Relaxed point defects in LaSb2AsLi4Na2 (R3m)

Each is one defect in a periodic cell, named by the atoms that it adds and removes. Nearby atoms may have rearranged, and its site needn't be the most stable one. Unless it was free, the lattice is the bulk crystal's, which may come from another functional.

As in place of one Na atom (As8La7Li28Na13Sb14, charge -1, atomic moments summing to 0.5 μB), loosely relaxed in r2SCAN+rVV10:
70
Lattice="9.2789 8.0358 0 -2.3197 12.0537 0 0 5.3572 11.3116" pbc="T T T"
La 4.572 8.028 0.002
La -2.256 12.035 0.009
Sb 6.948 9.32 1.815
Sb -0.016 5.32 1.93
Sb 4.621 5.334 1.906
Sb 2.282 9.341 1.92
Sb -0.012 13.348 1.931
Sb 4.621 13.349 1.912
Sb 6.941 17.367 1.922
Li 0.012 2.649 2.647
Li 4.612 10.676 2.629
Li 4.629 18.723 2.589
Li 2.343 6.69 2.743
Li 2.324 14.713 2.678
Li 6.946 14.665 2.721
Li -0.059 10.701 2.759
Na 2.338 4.003 3.804
Na -0.014 8.008 3.819
Na 6.957 11.873 3.832
Na 2.308 12.034 3.795
Na 4.64 16.071 3.805
Na 4.776 8.098 3.921
Na 6.792 20.143 3.924
Li 0.001 5.352 4.846
Li 2.295 9.347 4.84
Li 0.002 13.353 4.84
Li 4.647 13.391 4.827
Li 2.312 17.419 4.869
Li 6.954 17.406 4.875
Sb 4.538 10.757 5.703
Sb -2.211 14.774 5.711
Sb 2.338 6.699 5.805
Li 6.958 9.447 5.813
Sb -0.024 10.7 5.806
Sb 2.33 14.723 5.786
Sb 6.958 14.704 5.8
Sb 4.636 18.724 5.835
Li 2.313 12.026 6.745
Li -0.015 8.014 6.764
Li 6.968 11.945 6.755
Li 0.036 16.076 6.759
Li 4.647 16.06 6.794
Li 4.812 8.184 6.969
Li 6.807 20.241 6.957
Na 0.003 5.321 7.713
Na 2.286 9.308 7.702
Na 0.054 13.349 7.71
Na 4.63 13.357 7.714
Na 2.334 17.441 7.748
Na 6.956 17.463 7.742
As 4.648 21.993 8.42
Li 4.55 10.599 8.844
Li 2.334 14.727 8.849
Li 6.961 14.787 8.818
Li 4.64 18.961 8.795
Li 7.061 22.666 8.838
Li 2.278 6.635 8.877
Li 0.06 10.66 8.884
As 2.363 12.03 9.546
As 0.009 8.002 9.553
As 6.998 12.137 9.573
As 0.007 16.03 9.554
As 4.637 16.058 9.56
As 2.145 19.962 9.644
As 7.157 19.973 9.641
La 2.299 9.323 11.295
La 0.019 13.336 11.302
La 2.316 17.386 11.283
La 6.98 17.367 11.29
La 4.646 21.373 11.276

As in place of one Na atom (As8La7Li28Na13Sb14, charge -3, atomic moments summing to 0.5 μB), loosely relaxed in r2SCAN+rVV10:
70
Lattice="9.2789 8.0358 0 -2.3197 12.0537 0 0 5.3572 11.3116" pbc="T T T"
Sb 4.643 5.34 1.883
Sb 2.296 9.336 1.908
Sb 6.96 9.355 1.907
Sb 4.628 13.372 1.892
Sb 6.946 17.378 1.9
Sb 0.01 5.33 1.95
Sb -0.017 13.368 1.952
Li 4.61 10.695 2.647
Li 2.327 14.721 2.64
Li 4.641 18.736 2.636
Li 0.02 2.662 2.701
Li 2.358 6.692 2.714
Li -0.051 10.708 2.722
Li 6.954 14.678 2.697
Na 2.346 4.006 3.805
Na -0.009 8.01 3.807
Na 2.308 12.038 3.779
Na 4.641 16.067 3.775
Na 4.771 8.108 3.947
Na 6.953 11.915 3.866
Na 6.837 20.149 3.986
Li 0.008 5.353 4.842
Li 2.3 9.355 4.819
Li 0.01 13.366 4.849
Li 4.634 13.403 4.818
Li 2.314 17.416 4.853
Li 6.959 17.398 4.852
Li 6.945 9.462 5.743
Sb 4.524 10.783 5.653
Sb -2.207 14.783 5.701
Sb 2.334 6.694 5.786
Sb -0.005 10.689 5.778
Sb 2.333 14.729 5.788
Sb 6.958 14.709 5.788
Sb 4.637 18.699 5.788
Li -0.004 8.026 6.755
Li 2.316 12.032 6.752
Li 0.023 16.068 6.775
Li 4.659 16.07 6.79
Li 6.959 11.837 6.873
Li 5.023 8.336 7.109
Li 6.503 20.431 7.171
Na -0.033 5.327 7.713
Na 2.354 9.29 7.686
Na -0.029 13.309 7.722
Na 4.67 13.356 7.724
Na 2.318 17.487 7.727
Na 6.98 17.538 7.715
As 4.597 21.761 8.383
Li 2.323 14.73 8.835
Li 4.627 18.964 8.834
Li 6.899 22.684 8.84
Li 2.248 6.598 8.913
Li 0.118 10.64 8.901
Li 4.659 10.625 8.872
Li 6.956 14.841 8.857
As 0.024 8.021 9.527
As 2.383 12.041 9.522
As -0.002 16.009 9.545
As 4.639 16.113 9.534
As 6.981 12.326 9.607
As 2.058 19.903 9.67
As 7.249 19.893 9.67
La 4.662 21.403 11.171
La 2.316 9.288 11.293
La 0.025 13.325 11.291
La 4.663 13.418 11.293
La 9.248 13.387 11.293
La 2.293 17.389 11.285
La 6.999 17.393 11.303

As in place of one Li atom (As8La7Li27Na14Sb14, charge +2), relaxed in r2SCAN+rVV10:
70
Lattice="9.2789 8.0358 0 -2.3197 12.0537 0 0 5.3572 11.3116" pbc="T T T"
La 2.326 12.05 0.007
La 4.627 16.063 0.021
Sb 4.621 5.347 1.926
Sb -0.02 5.356 1.919
Sb 2.306 9.358 1.925
Sb 6.951 9.375 1.86
Sb -0.007 13.382 1.929
Sb 4.625 13.388 1.926
Sb 6.96 17.413 1.924
Li 0.014 2.69 2.614
Li 4.615 10.721 2.612
Li 4.635 18.73 2.6
Li 2.293 6.676 2.666
Li 0.017 10.701 2.682
Li 2.312 14.729 2.693
Li 6.949 14.749 2.674
Na 2.306 4.018 3.807
Na -0.006 8.025 3.811
Na 4.56 7.987 3.772
Na 2.315 12.048 3.816
Na 6.954 12.108 3.775
Na 4.641 16.069 3.806
Na 7.02 20.067 3.77
Li -0.03 5.386 4.855
Li 2.288 9.337 4.863
As 6.932 9.344 4.904
Li 0.016 13.374 4.867
Li 4.651 13.411 4.86
Li 2.283 17.388 4.864
Li 7.004 17.407 4.853
Sb 2.314 6.671 5.811
Sb 0.02 10.712 5.823
Sb 4.635 10.708 5.847
Sb 2.325 14.714 5.823
Sb 6.944 14.752 5.808
Sb 4.644 18.742 5.814
Sb 6.964 22.782 5.807
Li 0.006 8.035 6.777
Li 4.602 8.009 6.846
Li 6.973 12.11 6.834
Li 7.008 20.062 6.823
Li 2.225 12.102 6.866
Li 4.643 15.968 6.855
Li 0.099 16.133 6.86
Na 0.006 5.392 7.777
Na 2.295 9.358 7.785
Na -0.025 13.423 7.795
Na 4.642 13.363 7.802
Na 2.355 17.418 7.807
Na 6.986 17.38 7.779
Na 4.642 21.436 7.879
Li 2.335 6.693 8.892
Li 0.012 10.717 8.886
Li 2.327 14.73 8.899
Li 6.964 14.729 8.92
Li 4.641 10.695 8.965
Li 4.657 18.757 8.977
Li 6.95 22.783 8.964
As 0.016 8.039 9.586
As 2.344 12.05 9.565
As 6.976 12.063 9.584
As 0.009 16.079 9.563
As 4.645 16.081 9.574
As 2.343 20.09 9.572
As 6.972 20.104 9.569
La 2.319 9.364 11.305
La 0.007 13.383 11.309
La 4.612 13.374 11.29
La -2.281 17.401 11.3
La 6.973 17.445 11.287

As in place of one Li atom (As8La7Li27Na14Sb14, charge -2), loosely relaxed in r2SCAN+rVV10:
70
Lattice="9.2789 8.0358 0 -2.3197 12.0537 0 0 5.3572 11.3116" pbc="T T T"
La 4.646 8.018 0.013
La -0.145 7.99 0.092
La 6.949 12.124 0.063
La 4.796 16.028 0.101
Sb 0.136 5.137 1.94
Sb 6.923 9.401 1.936
Sb 6.928 17.86 1.891
Sb 4.68 5.32 1.957
Sb 2.256 9.28 1.965
Sb 4.481 13.194 1.962
Sb 0 13.378 1.952
As 6.996 15.261 2.002
Li -0.015 2.614 2.744
Li 2.317 6.631 2.704
Li 4.606 10.629 2.737
Li 0.043 10.74 2.745
Li 2.327 14.702 2.708
Li 4.563 18.807 2.774
Na 6.947 12.375 3.725
Na 2.359 3.968 3.84
Na -0.154 7.877 3.794
Na 4.824 15.905 3.792
Na 4.6 8.008 3.875
Na 2.314 12.004 3.855
Na 6.939 20.144 3.912
Li 0.024 5.305 4.917
Li 2.247 9.312 4.865
Li 6.925 9.468 4.855
Li 4.61 13.339 4.947
Li 0.009 13.376 4.904
Li 2.385 17.352 4.859
Li 6.958 17.42 4.922
Sb 2.332 6.667 5.822
Sb -0.002 10.701 5.817
Sb 4.617 10.686 5.836
Sb 2.327 14.709 5.836
Sb 4.637 18.748 5.809
Sb 6.958 22.757 5.83
Sb 6.965 14.725 5.977
Li 0.012 8.035 6.804
Li 4.649 8.018 6.819
Li 2.322 12.049 6.818
Li 6.953 12.043 6.8
Li 0.01 16.063 6.81
Li 4.656 16.056 6.81
Li 6.966 20.087 6.799
Na -0.002 5.356 7.772
Na 2.341 9.388 7.776
Na 0.001 13.397 7.811
Na 4.639 13.365 7.823
Na 2.339 17.387 7.77
Na 6.964 17.42 7.802
Na 4.639 21.412 7.795
Li 2.352 6.697 8.863
Li 0.03 10.726 8.914
Li 6.938 14.743 8.892
Li 4.635 18.738 8.922
Li 6.952 22.778 8.886
Li 4.686 10.678 8.97
Li 2.3 14.709 8.957
As -0.014 16.086 9.533
As 6.972 20.081 9.451
As 0.037 8.1 9.55
As 2.362 12.046 9.574
As 6.963 12.069 9.578
As 4.646 16.066 9.598
As 2.363 20.06 9.577
La -0.009 5.487 11.24
La 2.36 9.363 11.307
La 2.28 17.397 11.299

As in place of one Li atom (As8La7Li27Na14Sb14, charge +1, atomic moments summing to 0.5 μB), relaxed in r2SCAN+rVV10:
70
Lattice="9.2789 8.0358 0 -2.3197 12.0537 0 0 5.3572 11.3116" pbc="T T T"
La 2.325 12.047 0.003
La 4.642 16.059 0.041
Sb 6.953 9.372 1.734
Sb 4.624 5.347 1.925
Sb -0.005 5.359 1.916
Sb 2.299 9.369 1.928
Sb -0.008 13.386 1.92
Sb 4.629 13.382 1.92
Sb 6.957 17.403 1.928
Li 4.636 18.743 2.547
Li 0.007 2.685 2.556
Li 4.63 10.712 2.557
Li 2.326 6.699 2.705
Li -0.021 10.723 2.716
Li 2.312 14.725 2.692
Li 6.954 14.711 2.712
Na 2.306 4.017 3.799
Na -0.004 8.028 3.806
Na 4.695 8.057 3.78
Na 2.318 12.047 3.81
Na 6.973 11.956 3.776
Na 4.64 16.072 3.808
Na 6.87 20.145 3.787
Li -0.029 5.383 4.841
Li 0.005 13.363 4.848
Li 4.672 13.405 4.841
Li 7 17.408 4.843
Li 2.298 9.34 4.851
Li 2.284 17.396 4.854
As 6.909 9.357 5.282
Sb 2.332 6.689 5.803
Sb -0.002 10.713 5.81
Sb 2.323 14.699 5.806
Sb 6.954 14.732 5.805
Sb -2.251 14.784 5.814
Sb 4.641 18.663 5.841
Sb 4.57 10.758 5.857
Li 0.009 8.04 6.768
Li 4.648 8.041 6.842
Li 6.976 12.062 6.822
Li 4.632 15.964 6.84
Li 6.966 20.078 6.823
Li 2.217 12.092 6.862
Li 0.09 16.14 6.851
Na -0.002 5.396 7.76
Na 2.296 9.359 7.774
Na -0.035 13.428 7.776
Na 4.642 13.36 7.786
Na 2.353 17.418 7.793
Na 6.978 17.371 7.765
Na 4.656 21.434 8.04
Li 2.336 6.699 8.886
Li 0.006 10.723 8.872
Li 4.615 10.711 8.946
Li 2.324 14.729 8.886
Li 4.656 18.722 8.944
Li 6.984 22.802 8.937
Li 6.962 14.722 8.956
As 0.034 8.052 9.562
As 6.976 12.04 9.569
As 2.324 12.056 9.572
As 0.029 16.085 9.564
As 4.631 16.078 9.561
As 2.343 20.094 9.576
As 6.976 20.11 9.569
La 2.316 9.371 11.301
La 0.004 13.384 11.309
La 4.624 13.385 11.284
La -2.304 17.411 11.286
La 6.977 17.421 11.28

As in place of one Li atom (As8La7Li27Na14Sb14, charge -1, atomic moments summing to 0.5 μB), loosely relaxed in r2SCAN+rVV10:
70
Lattice="9.2789 8.0358 0 -2.3197 12.0537 0 0 5.3572 11.3116" pbc="T T T"
La -0.117 7.979 0.02
La 4.633 8.015 0.011
La 6.947 12.132 0.017
La 4.77 16.017 0.053
Sb 0.112 5.22 1.938
Sb 4.677 5.326 1.944
Sb 6.937 9.399 1.939
Sb 6.98 17.703 1.92
Sb 2.262 9.309 1.951
Sb 4.503 13.243 1.957
Sb -0.005 13.396 1.957
As 6.87 15.02 2.009
Li 2.322 6.666 2.722
Li 2.32 14.721 2.735
Li -0.025 2.652 2.769
Li 4.626 10.645 2.759
Li 0.053 10.73 2.773
Li 4.592 18.783 2.765
Na -0.199 7.895 3.791
Na 6.951 12.332 3.779
Na 4.801 15.956 3.838
Na 2.349 3.994 3.855
Na 4.609 8.009 3.871
Na 2.319 12.018 3.879
Na 6.947 20.131 3.889
Li 2.247 9.313 4.859
Li 6.934 9.453 4.858
Li 0.006 13.385 4.898
Li 2.374 17.364 4.863
Li 0.021 5.33 4.952
Li 4.618 13.36 4.97
Li 6.962 17.431 4.958
Sb 2.331 6.672 5.825
Sb 0.006 10.705 5.821
Sb 4.625 10.695 5.83
Sb 2.327 14.719 5.839
Sb 4.639 18.75 5.804
Sb 6.957 22.767 5.818
Sb 6.965 14.731 5.988
Li 0.013 8.036 6.805
Li 4.65 8.023 6.806
Li 6.96 12.05 6.809
Li 2.328 12.052 6.819
Li 0.005 16.07 6.808
Li 4.658 16.064 6.822
Li 6.969 20.09 6.78
Na -0.001 5.362 7.79
Na 2.342 9.378 7.757
Na 0.001 13.399 7.77
Na 4.645 13.377 7.821
Na 2.337 17.392 7.757
Na 6.967 17.425 7.797
Na 4.644 21.411 7.768
Li 2.346 6.697 8.869
Li 0.036 10.719 8.888
Li 4.679 10.691 8.936
Li 2.311 14.711 8.932
Li 6.951 14.748 8.903
Li 4.635 18.74 8.893
Li 6.957 22.774 8.874
As 6.978 20.083 9.438
As 0.041 8.082 9.578
As 2.348 12.052 9.586
As 6.965 12.058 9.593
As -0.005 16.07 9.561
As 4.647 16.078 9.61
As 2.359 20.076 9.575
La -0.008 5.443 11.254
La 2.372 9.367 11.292
La 2.273 17.378 11.283

As in place of one La atom (As8La6Li28Na14Sb14, charge -2), loosely relaxed in r2SCAN+rVV10:
70
Lattice="9.2789 8.0358 0 -2.3197 12.0537 0 0 5.3572 11.3116" pbc="T T T"
La 4.524 8.09 0.014
Li -0.01 2.526 1.402
Sb -0.006 5.388 1.847
Sb 4.666 5.424 1.924
Sb 2.256 9.434 1.93
Sb 6.807 9.443 1.901
Sb 0.096 13.459 1.921
Sb 4.606 13.452 1.941
Sb 6.919 17.429 2.095
Li 2.299 6.711 2.689
Li -0.023 10.811 2.667
Li 4.594 10.796 2.722
Li 6.951 14.687 2.688
Li 2.325 14.818 2.721
Li 4.616 18.848 2.7
Na 6.942 20.375 3.598
Na 2.116 3.949 3.728
Na 7.167 11.971 3.714
Na 0.013 8.067 3.766
Na 4.596 8.076 3.797
Na 2.306 12.115 3.851
Na 4.63 16.117 3.857
Li 2.323 9.428 4.938
Li 6.953 9.391 4.882
Li -0.002 13.403 4.89
Li 4.689 13.403 4.88
Li 2.26 17.404 4.87
Li 0 5.387 4.958
Li 6.95 17.58 4.984
Sb 2.309 6.72 5.681
Sb 6.979 14.803 5.652
Sb 0.038 10.737 5.836
Sb 4.688 10.768 5.818
Sb 2.331 14.742 5.798
Sb 4.601 18.801 5.795
Sb 6.973 22.766 5.875
Li 0.007 8.064 6.619
Li 4.676 8.119 6.713
Li 7.075 12.109 6.718
Li -0.024 16.093 6.739
Li 4.485 16.22 6.797
Li 6.975 20.014 6.78
Li 2.442 12.014 6.877
Na 0.107 13.377 7.723
Na 4.979 13.663 7.844
Na 4.634 21.455 7.752
Na 2.295 8.913 7.931
Na 6.989 16.993 7.922
Na 2.008 17.673 7.858
Na 0.09 5.588 8.06
Li 7.051 22.651 8.719
Li 4.575 10.723 8.813
Li 2.419 14.779 8.796
Li 4.651 18.755 8.769
Li 0.015 10.696 8.867
As 6.823 12.025 9.545
As 0.205 16 9.484
As 6.975 20.064 9.516
As 2.349 12.118 9.576
As 4.581 16.162 9.569
As 2.446 20.189 9.572
As 0.023 8.179 9.742
Li 7.814 14.207 10.652
Li -0.961 18.085 10.735
As 6.778 23.93 10.888
La -0.103 13.497 11.226
La 2.433 9.479 11.256
La 2.371 17.465 11.27
La 6.853 17.523 11.254
La 4.705 21.454 11.253

As in place of one La atom (As8La6Li28Na14Sb14, charge -4), relaxed in r2SCAN+rVV10:
70
Lattice="9.2789 8.0358 0 -2.3197 12.0537 0 0 5.3572 11.3116" pbc="T T T"
La 2.385 4.142 0.044
La -0.036 8.025 0.037
La 4.576 8.022 0.041
La 6.829 12.146 0.038
La 4.632 16.095 0.096
Li 8.038 7.384 0.441
Li -0.057 2.484 1.445
Sb 6.81 9.431 1.94
Sb -0.055 5.334 1.974
Sb 4.583 5.38 2.002
Sb 2.279 9.372 1.992
Sb 4.553 13.394 1.991
Sb 0.064 13.494 1.996
Li -0.181 10.764 2.105
Sb 6.815 17.283 2.175
Li 2.277 6.708 2.799
Li 4.579 10.729 2.779
Li 6.893 14.667 2.83
Li 2.311 14.792 2.804
Na 6.77 20.094 3.575
Na 2.066 3.931 3.767
Na 4.86 7.915 3.768
Na -0.049 8.145 3.846
Na 7.138 11.914 3.815
Na 2.175 12.013 3.841
Na 4.559 16.3 3.892
Li 2.354 9.373 4.943
Li -0.111 13.349 4.931
Li 4.648 13.401 4.862
Li 2.205 17.373 4.921
Li -0.054 5.404 5.046
Li 6.979 9.375 4.989
Li 6.929 17.481 4.996
Sb 2.291 6.725 5.737
Sb 4.658 10.745 5.833
Sb 2.323 14.703 5.811
Sb -0.005 10.709 5.949
Sb 6.926 14.758 5.894
Sb 4.608 18.775 5.989
Sb 6.946 22.787 5.995
Li 4.656 8.149 6.739
Li 0.034 16.087 6.66
Li -0.05 8.023 6.819
Li 6.959 20.093 6.832
Li 2.331 11.959 6.877
Li 7.048 12.123 6.905
Li 4.563 16.112 6.875
Na 0.01 13.448 7.815
Na 4.715 13.395 7.785
Na 2.182 17.725 7.807
Na 6.939 17.357 7.878
Na 4.631 21.462 7.877
Na 2.284 8.988 7.965
Na 0.305 5.454 8.166
Li 2.49 14.702 8.845
Li 0.017 10.739 8.904
Li 4.567 10.705 8.895
Li 4.628 18.786 8.922
Li 6.859 22.808 9.093
Li 7.062 14.673 9.244
As 0.452 16.07 9.182
As 6.727 12.002 9.604
As 2.345 12.062 9.571
As 4.686 16.072 9.616
As 6.928 20.11 9.624
As -0.056 8.223 9.71
As 2.384 20.16 9.656
Li 1.338 6.322 10.757
As -1.212 15.935 11.066
La 2.25 17.364 11.298

As in place of one La atom (As8La6Li28Na14Sb14, charge -3, atomic moments summing to 0.5 μB), relaxed in r2SCAN+rVV10:
70
Lattice="9.2789 8.0358 0 -2.3197 12.0537 0 0 5.3572 11.3116" pbc="T T T"
La 2.358 4.204 0.041
As -0.948 10.939 0.001
La 2.268 11.954 0.047
La 6.81 12.181 0.03
La 4.577 8.005 0.054
La -0.031 8.12 0.07
La 4.568 16.071 0.087
Li 8.11 7.374 0.413
Li -0.054 2.377 1.195
Sb -0.063 5.342 1.948
Sb 6.83 9.432 1.887
Sb 4.582 5.364 2.012
Sb 2.314 9.336 2.038
Sb 4.54 13.385 2.009
Sb 0.029 13.458 1.953
Sb 6.826 17.292 2.119
Li -0.075 10.711 2.573
Li 2.287 6.684 2.828
Li 4.606 10.71 2.792
Li 6.883 14.652 2.824
Li 2.297 14.78 2.797
Na 6.711 20.136 3.556
Na 2.027 3.907 3.748
Na 4.9 7.892 3.754
Na 7.161 11.876 3.78
Na -0.067 8.048 3.863
Na 2.26 12.047 3.889
Na 4.562 16.303 3.881
Li 2.355 9.346 4.928
Li -0.126 13.337 4.908
Li 4.666 13.404 4.886
Li 2.184 17.365 4.932
Li -0.067 5.377 5.042
Li 6.949 9.372 5.018
Li 6.922 17.488 4.979
Sb 2.269 6.706 5.764
Sb 2.292 14.705 5.827
Sb -0.012 10.71 5.882
Sb 4.64 10.728 5.853
Sb 6.926 14.758 5.871
Sb 4.593 18.763 5.989
Sb 6.923 22.768 5.968
Li -0.034 16.084 6.651
Li -0.052 8.034 6.811
Li 4.631 8.106 6.758
Li 6.934 20.08 6.808
Li 2.331 11.986 6.877
Li 7.015 12.095 6.866
Li 4.551 16.109 6.868
Na -0.028 13.397 7.789
Na 4.749 13.416 7.808
Na 2.127 17.641 7.834
Na 2.266 9.074 7.924
Na 6.931 17.336 7.87
Na 4.638 21.46 7.888
Na 0.156 5.458 8.102
Li 4.577 10.701 8.895
Li -0.009 10.765 8.926
Li 2.469 14.682 8.852
Li 4.577 18.763 8.915
Li 6.918 22.859 9.099
As 0.318 15.957 9.224
Li 7.061 14.691 9.381
As 6.798 11.991 9.614
As 2.339 12.081 9.576
As 4.659 16.066 9.62
As 6.924 20.17 9.64
As -0.067 8.249 9.682
As 2.289 20.099 9.672
Li 1.729 6.55 10.312

Sb in place of one Na atom (As7La7Li28Na13Sb15, charge +2), relaxed in r2SCAN+rVV10:
70
Lattice="9.2789 8.0358 0 -2.3197 12.0537 0 0 5.3572 11.3116" pbc="T T T"
La 6.971 12.065 0.007
Sb 4.616 5.334 1.922
Sb -0.011 5.357 1.918
Sb 2.323 9.365 1.916
Sb 6.948 9.356 1.948
Sb 4.625 13.382 1.922
Sb 6.946 17.408 1.944
Sb -0.016 13.384 1.953
Li -0.01 2.7 2.674
Li 2.313 6.689 2.682
Li 0.025 10.694 2.657
Li 2.32 14.731 2.743
Li 6.952 14.716 2.742
Li 4.608 18.725 2.677
Li 4.628 10.718 2.753
Na 2.309 4.037 3.815
Na 0.024 8.014 3.82
Na 4.608 8.008 3.825
Na 2.33 12.054 3.826
Na 6.947 12.064 3.836
Na 4.618 16.045 3.828
Sb 6.97 20.076 3.892
Li 0.003 5.361 4.85
Li 2.291 17.393 4.843
Li 2.327 9.364 4.851
Li 6.896 9.388 4.88
Li 0.041 13.422 4.893
Li 4.636 13.385 4.887
Li 6.958 17.327 4.89
Sb 2.32 6.693 5.819
Sb -0.021 10.722 5.806
Sb 4.622 10.707 5.814
Sb 2.329 14.748 5.811
Sb 6.97 14.703 5.818
Sb 4.652 18.735 5.777
Sb 6.954 22.744 5.798
Li -0.004 8.005 6.786
Li 4.635 8.051 6.787
Li 2.339 12.084 6.784
Li 6.927 12.053 6.791
Li 4.675 16.04 6.792
Li 0.034 16.075 6.788
Li 6.957 20.086 6.869
Na 0.009 5.358 7.769
Na 2.336 9.371 7.768
Na 0.012 13.409 7.779
Na 4.635 13.392 7.769
Na 2.326 17.404 7.763
Na 6.97 17.383 7.788
Na 4.623 21.442 7.778
Li 2.336 6.697 8.865
Li 0.001 10.719 8.947
Li 4.644 10.718 8.878
Li 2.331 14.735 8.884
Li 6.968 14.723 8.883
Li 6.962 22.75 8.944
Li 4.665 18.76 8.951
As 0.025 8.049 9.57
As 2.334 12.057 9.563
As 6.988 12.056 9.566
As 0.012 16.081 9.567
As 4.669 16.076 9.584
As 2.342 20.102 9.573
As 6.981 20.096 9.597
La 0.001 5.348 11.27
La 2.325 9.383 11.299
La 0.024 13.386 11.307
La 4.636 13.364 11.296
La 2.357 17.387 11.295
La 4.599 21.414 11.306

Sb in place of one Na atom (As7La7Li28Na13Sb15, charge -2), loosely relaxed in r2SCAN+rVV10:
70
Lattice="9.2789 8.0358 0 -2.3197 12.0537 0 0 5.3572 11.3116" pbc="T T T"
La 2.281 3.905 0
La -2.26 12.042 0.012
Sb 4.636 5.337 1.896
Sb 2.287 9.325 1.903
Sb 6.965 9.33 1.858
Sb 4.633 13.363 1.907
Sb 6.962 17.381 1.942
Sb 0.001 5.326 1.954
Sb 0.001 13.355 1.965
Li 4.595 10.682 2.619
Li 4.642 18.735 2.613
Li 0.03 2.65 2.692
Li 2.342 6.685 2.714
Li 2.338 14.726 2.672
Li 6.956 14.687 2.719
Li -0.036 10.699 2.75
Na 2.353 4.008 3.804
Na -0.009 8.015 3.819
Na 6.945 11.925 3.753
Na 2.301 12.053 3.761
Na 4.642 16.076 3.821
Na 4.741 8.076 3.885
Na 6.845 20.127 3.942
Li 0.012 5.357 4.84
Li 2.289 9.365 4.804
Li 0.016 13.366 4.849
Li 4.635 13.403 4.817
Li 2.315 17.422 4.878
Li 6.96 17.41 4.883
Sb 4.509 10.776 5.548
Li 6.938 9.46 5.552
Sb -2.198 14.785 5.659
Sb 2.34 6.705 5.795
Sb -0.017 10.696 5.797
Sb 2.343 14.731 5.791
Sb 6.963 14.718 5.79
Sb 4.632 18.728 5.838
Li 6.976 11.984 6.603
Li 2.326 12.024 6.715
Li -0.007 8.006 6.766
Li 4.657 16.041 6.825
Li 0.032 16.07 6.759
Li 4.814 8.253 6.936
Li 6.655 20.36 7.048
Na -0.021 5.286 7.726
Na 2.289 9.304 7.68
Na 4.684 13.232 7.74
Na 0.022 13.323 7.712
Na 2.32 17.469 7.745
Na 6.993 17.509 7.736
Sb 6.826 9.93 8.365
Li 2.354 14.722 8.832
Li 6.961 14.822 8.822
Li 2.253 6.602 8.887
Li 0.104 10.65 8.912
Li 4.655 18.904 8.865
Li 7.035 22.644 8.912
Li 4.415 10.498 9.104
As 0.018 8.007 9.542
As 2.374 12.036 9.531
As 0.011 16.002 9.544
As 7.062 12.299 9.626
As 4.65 16.091 9.558
As 2.063 19.9 9.668
As 7.234 19.914 9.669
La 0.034 13.31 11.281
La 4.619 13.416 11.29
La 2.306 17.393 11.277
La 7.01 17.386 11.28
La 4.688 21.39 11.302

Sb in place of one Na atom (As7La7Li28Na13Sb15, charge -4), relaxed in r2SCAN+rVV10:
70
Lattice="9.2789 8.0358 0 -2.3197 12.0537 0 0 5.3572 11.3116" pbc="T T T"
Sb 4.629 5.355 1.884
Sb 2.296 9.354 1.922
Sb 4.623 13.38 1.907
Sb 6.968 17.4 1.896
Sb 0.006 5.343 1.973
Sb 6.962 9.387 1.979
Sb -0.029 13.386 1.973
Li 2.32 14.734 2.637
Li 4.64 18.728 2.649
Li 0.024 2.686 2.722
Li 2.345 6.698 2.684
Li -0.037 10.716 2.697
Li 4.608 10.72 2.663
Li 6.958 14.696 2.7
Na 2.345 4.017 3.809
Na -0.004 8.019 3.81
Na 2.293 12.061 3.78
Na 4.641 16.055 3.753
Na 4.726 8.093 3.888
Na 6.958 11.947 3.891
Na 6.873 20.138 3.914
Li 2.296 9.375 4.835
Li 4.627 13.404 4.826
Li 2.318 17.4 4.836
Li 6.959 17.383 4.834
Li 0.017 5.358 4.85
Li 0.002 13.378 4.867
Li 6.949 9.394 5.55
Sb 4.522 10.788 5.653
Sb -2.209 14.785 5.71
Sb 4.643 18.639 5.681
Sb 2.341 6.705 5.788
Sb -0.013 10.698 5.786
Sb 2.324 14.73 5.793
Sb 6.965 14.712 5.784
Li 0.011 8.038 6.771
Li 2.324 12.042 6.77
Li 0.005 16.074 6.787
Li 4.657 16.073 6.768
Li 6.955 11.803 6.929
Li 4.919 8.2 6.959
Li 6.66 20.277 7.013
Na -0.067 5.34 7.738
Na 2.398 9.299 7.73
Na 4.682 13.391 7.743
Na 2.295 17.459 7.743
Na 6.985 17.507 7.736
Na -0.018 13.329 7.754
Sb 4.597 21.508 8.305
Li 2.211 6.584 8.942
Li 0.158 10.641 8.909
Li 4.663 10.718 8.946
Li 2.327 14.74 8.867
Li 6.94 14.896 8.909
Li 4.595 18.844 8.902
Li 6.924 22.716 8.894
As 0.016 8.037 9.512
As 2.401 12.067 9.512
As -0.008 16.008 9.54
As 4.636 16.153 9.52
As 6.964 12.481 9.653
As 1.988 19.871 9.671
As 7.334 19.87 9.668
La 2.309 9.277 11.296
La 0.034 13.321 11.284
La 9.206 13.427 11.303
La 4.679 13.46 11.283
La 2.266 17.41 11.27
La 7.022 17.411 11.304
La 4.664 21.428 11.268
